Relaxed crystal structures

SrZnOSe (P63mc), relaxed in r2SCANh:
{"group": "P6_3mc", "cell": {"a": 4.016, "c": 11.802}, "sites": [["Sr", "2b", "1/3", "2/3", 0], ["Zn", "2a", 0, 0, 0.2187], ["O", "2a", 0, 0, 0.0591], ["Se", "2b", "1/3", "2/3", 0.298]]}

SrZnOS (P63mc), relaxed in r2SCANh:
{"group": "P6_3mc", "cell": {"a": 3.91, "c": 11.563}, "sites": [["Sr", "2b", "1/3", "2/3", 0], ["Zn", "2a", 0, 0, 0.2303], ["O", "2a", 0, 0, 0.0675], ["S", "2b", "1/3", "2/3", 0.3038]]}

CaZnOS (P63mc), relaxed in r2SCANh:
{"group": "P6_3mc", "cell": {"a": 3.751, "c": 11.32}, "sites": [["Ca", "2b", "1/3", "2/3", 0], ["Zn", "2a", 0, 0, 0.2288], ["O", "2a", 0, 0, 0.0615], ["S", "2b", "1/3", "2/3", 0.3107]]}

BaZnOS (Cmcm), relaxed in r2SCANh:
{"group": "Cmcm", "cell": {"a": 3.954, "b": 12.883, "c": 6.116}, "sites": [["Ba", "4c", 0, 0.3926, 0.25], ["Zn", "4c", 0, 0.0968, 0.25], ["O", "4a", 0, 0, 0], ["S", "4c", 0, 0.6919, 0.25]]}

CaZnOS (R3m), relaxed in r2SCANh:
{"group": "R3m", "cell": {"a": 3.721, "c": 17.383}, "sites": [["Ca", "3a", 0, 0, 0], ["Zn", "3a", 0, 0, 0.8167], ["O", "3a", 0, 0, 0.7079], ["S", "3a", 0, 0, 0.2065]]}

CaZnOS (P3m1), relaxed in r2SCANh:
{"group": "P3m1", "cell": {"a": 3.716, "c": 5.763}, "sites": [["Ca", "1b", "1/3", "2/3", 0], ["Zn", "1a", 0, 0, 0.4639], ["O", "1a", 0, 0, 0.1352], ["S", "1c", "2/3", "1/3", 0.6339]]}

CaZnOS (R3m), relaxed in r2SCANh:
{"group": "R3m", "cell": {"a": 3.7, "c": 17.891}, "sites": [["Ca", "3a", 0, 0, 0], ["Zn", "3a", 0, 0, 0.4836], ["O", "3a", 0, 0, 0.3772], ["S", "3a", 0, 0, 0.2036]]}

MgZnOS (P63mc), relaxed in r2SCANh:
{"group": "P6_3mc", "cell": {"a": 3.474, "c": 11.243}, "sites": [["Mg", "2b", "1/3", "2/3", 0], ["Zn", "2a", 0, 0, 0.2248], ["O", "2a", 0, 0, 0.0547], ["S", "2b", "1/3", "2/3", 0.3235]]}

SrZnOS (I212121), relaxed in r2SCANh:
{"group": "I2_12_12_1", "cell": {"a": 6.18, "b": 6.041, "c": 8.121}, "sites": [["Sr", "4c", 0, 0.25, 0.5668], ["Zn", "4c", 0, 0.25, 0.0828], ["O", "4b", 0.25, 0.0656, 0], ["S", "4a", 0.8103, 0, 0.25]]}

CaZnOS (P63mc), relaxed in r2SCANh:
{"group": "P6_3mc", "cell": {"a": 3.694, "c": 11.739}, "sites": [["Ca", "2b", "1/3", "2/3", 0], ["Zn", "2b", "1/3", "2/3", 0.7282], ["O", "2b", "1/3", "2/3", 0.5671], ["S", "2a", 0, 0, 0.3154]]}

MgZnSeS (I212121), relaxed in r2SCANh:
{"group": "I2_12_12_1", "cell": {"a": 5.684, "b": 5.67, "c": 11.266}, "sites": [["Mg", "4c", 0, 0.25, 0.6181], ["Zn", "4c", 0, 0.25, 0.1189], ["S", "4b", 0.25, 0.0162, 0], ["Se", "4a", 0.7638, 0, 0.25]]}
